Relaxed structures: H3OBr

In H3OBr, every Br atom was replaced by Cl or I. Each began in the structure of H3OBr, and the atoms and the lattice relaxed within its symmetry.

H3OBr (R3m), relaxed in rVV10 (VASP) (doubtful: it relaxed to a cell whose proportions differ from the given one's by over 8%):
{"group": "R3m", "cell": {"a": 5.078, "c": 8.632}, "sites": [["Br", "3a", 0, 0, 0.4537], ["H", "9b", 0.1102, 0.2204, 0.0342], ["O", "3a", 0, 0, 0.9947]]}

H3OBr (R3m), relaxed in LDA (Quantum ESPRESSO) (doubtful: it relaxed to a cell whose proportions differ from the given one's by over 8%):
{"group": "R3m", "cell": {"a": 4.96, "c": 8.313}, "sites": [["Br", "3a", 0, 0, 0.454], ["H", "9b", 0.1044, 0.5522, 0.7015], ["O", "3a", 0, 0, 0.9927]]}

H3OBr (R3m), relaxed in SCAN+rVV10 (VASP) (doubtful: it relaxed to a cell whose proportions differ from the given one's by over 8%):
{"group": "R3m", "cell": {"a": 5.044, "c": 8.404}, "sites": [["Br", "3a", 0, 0, 0.4511], ["H", "9b", 0.1102, 0.2203, 0.0346], ["O", "3a", 0, 0, 0.9962]]}

H3OCl (R3m), relaxed in HSE06+D3 (VASP) (doubtful: two programs disagree under rVV10):
{"group": "R3m", "cell": {"a": 4.825, "c": 8.656}, "sites": [["Cl", "3a", 0, 0, 0.4401], ["H", "9b", 0.1031, 0.5516, 0.7034], ["O", "3a", 0, 0, 0.0008]]}

H3OCl (R3m), relaxed in rVV10 (VASP) (doubtful: two programs disagree under rVV10):
{"group": "R3m", "cell": {"a": 4.847, "c": 8.146}, "sites": [["Cl", "3a", 0, 0, 0.4485], ["H", "9b", 0.1019, 0.5509, 0.7026], ["O", "3a", 0, 0, 0.9948]]}

H3OCl (R3m), relaxed in r2SCAN+D3(BJ) (our DFT code) (doubtful: two programs disagree under rVV10):
{"group": "R3m", "cell": {"a": 4.823, "c": 8.262}, "sites": [["Cl", "3a", 0, 0, 0.4455], ["H", "9b", 0.104, 0.552, 0.7031], ["O", "3a", 0, 0, 0.9963]]}

H3OCl (R3m), relaxed in SCAN+rVV10 (VASP) (doubtful: it relaxed to a cell whose proportions differ from the given one's by over 8%):
{"group": "R3m", "cell": {"a": 4.819, "c": 7.859}, "sites": [["Cl", "3a", 0, 0, 0.4469], ["H", "9b", 0.1023, 0.5512, 0.7029], ["O", "3a", 0, 0, 0.9956]]}

H3OCl (R3m), relaxed in LDA (CP2K) (doubtful: it relaxed to a cell whose proportions differ from the given one's by over 8%):
{"group": "R3m", "cell": {"a": 4.72, "c": 7.704}, "sites": [["Cl", "3a", 0, 0, 0.4504], ["H", "9b", 0.0927, 0.5464, 0.7029], ["O", "3a", 0, 0, 0.9921]]}

H3OI (R3m), relaxed in HSE06+D3 (VASP) (doubtful: two programs disagree under rVV10):
{"group": "R3m", "cell": {"a": 5.327, "c": 10.602}, "sites": [["H", "9b", 0.1033, 0.2067, 0.0327], ["I", "3a", 0, 0, 0.4516], ["O", "3a", 0, 0, 0.0014]]}

H3OI (R3m), relaxed in rVV10 (VASP) (doubtful: it relaxed to a cell whose proportions differ from the given one's by over 8%):
{"group": "R3m", "cell": {"a": 5.379, "c": 9.528}, "sites": [["H", "9b", 0.1038, 0.2075, 0.0322], ["I", "3a", 0, 0, 0.4591], ["O", "3a", 0, 0, 0.9953]]}

H3OI (R3m), relaxed in r2SCAN+D3(BJ) (our DFT code) (doubtful: two programs disagree under rVV10):
{"group": "R3m", "cell": {"a": 5.288, "c": 10.153}, "sites": [["H", "9b", 0.1036, 0.2072, 0.032], ["I", "3a", 0, 0, 0.4582], ["O", "3a", 0, 0, 0.997]]}

H3OI (R3m), relaxed in LDA (Quantum ESPRESSO) (doubtful: it relaxed to a cell whose proportions differ from the given one's by over 8%):
{"group": "R3m", "cell": {"a": 5.263, "c": 9.178}, "sites": [["H", "9b", 0.1075, 0.215, 0.033], ["I", "3a", 0, 0, 0.4584], ["O", "3a", 0, 0, 0.9937]]}

H3OI (R3m), relaxed in SCAN+rVV10 (VASP) (doubtful: it relaxed to a cell whose proportions differ from the given one's by over 8%):
{"group": "R3m", "cell": {"a": 5.341, "c": 9.517}, "sites": [["H", "9b", 0.1036, 0.2072, 0.0325], ["I", "3a", 0, 0, 0.4563], ["O", "3a", 0, 0, 0.9973]]}

H3OI (R3m), held on the lattice of H3OBr, relaxed in HSE06+D3 (VASP) (doubtful: two programs disagree under rVV10):
{"group": "R3m", "cell": {"a": 5.04, "c": 9.329}, "sites": [["H", "9b", 0.1082, 0.2164, 0.0289], ["I", "3a", 0, 0, 0.4742], ["O", "3a", 0, 0, 0.9903]]}

H3OI (R3m), held on the lattice of H3OBr, relaxed in rVV10 (VASP) (doubtful: it relaxed to a cell whose proportions differ from the given one's by over 8%):
{"group": "R3m", "cell": {"a": 5.079, "c": 8.63}, "sites": [["H", "9b", 0.109, 0.218, 0.0288], ["I", "3a", 0, 0, 0.4801], ["O", "3a", 0, 0, 0.9846]]}

H3OI (R3m), held on the lattice of H3OBr, relaxed in r2SCAN+D3(BJ) (our DFT code) (doubtful: two programs disagree under rVV10):
{"group": "R3m", "cell": {"a": 5.031, "c": 8.86}, "sites": [["H", "9b", 0.1082, 0.2164, 0.0289], ["I", "3a", 0, 0, 0.4783], ["O", "3a", 0, 0, 0.9862]]}

H3OI (R3m), held on the lattice of H3OBr, relaxed in SCAN+rVV10 (VASP) (doubtful: it relaxed to a cell whose proportions differ from the given one's by over 8%):
{"group": "R3m", "cell": {"a": 5.043, "c": 8.405}, "sites": [["H", "9b", 0.1088, 0.2176, 0.0288], ["I", "3a", 0, 0, 0.4796], ["O", "3a", 0, 0, 0.9852]]}

H3OI (R3m), held on the lattice of H3OBr, relaxed in LDA (CP2K) (doubtful: it relaxed to a cell whose proportions differ from the given one's by over 8%):
{"group": "R3m", "cell": {"a": 4.947, "c": 8.263}, "sites": [["H", "9b", 0.1083, 0.5541, 0.6955], ["I", "3a", 0, 0, 0.483], ["O", "3a", 0, 0, 0.9815]]}
